Relaxed crystal structures

MgHfN2 (I41/amd), relaxed in HSEsol:
{"group": "I4_1/amd", "origin": 2, "cell": {"a": 4.391, "c": 9.089}, "sites": [["Mg", "4a", 0, 0.75, 0.125], ["Hf", "4b", 0, 0.25, 0.375], ["N", "8e", 0, 0.25, 0.1356]]}
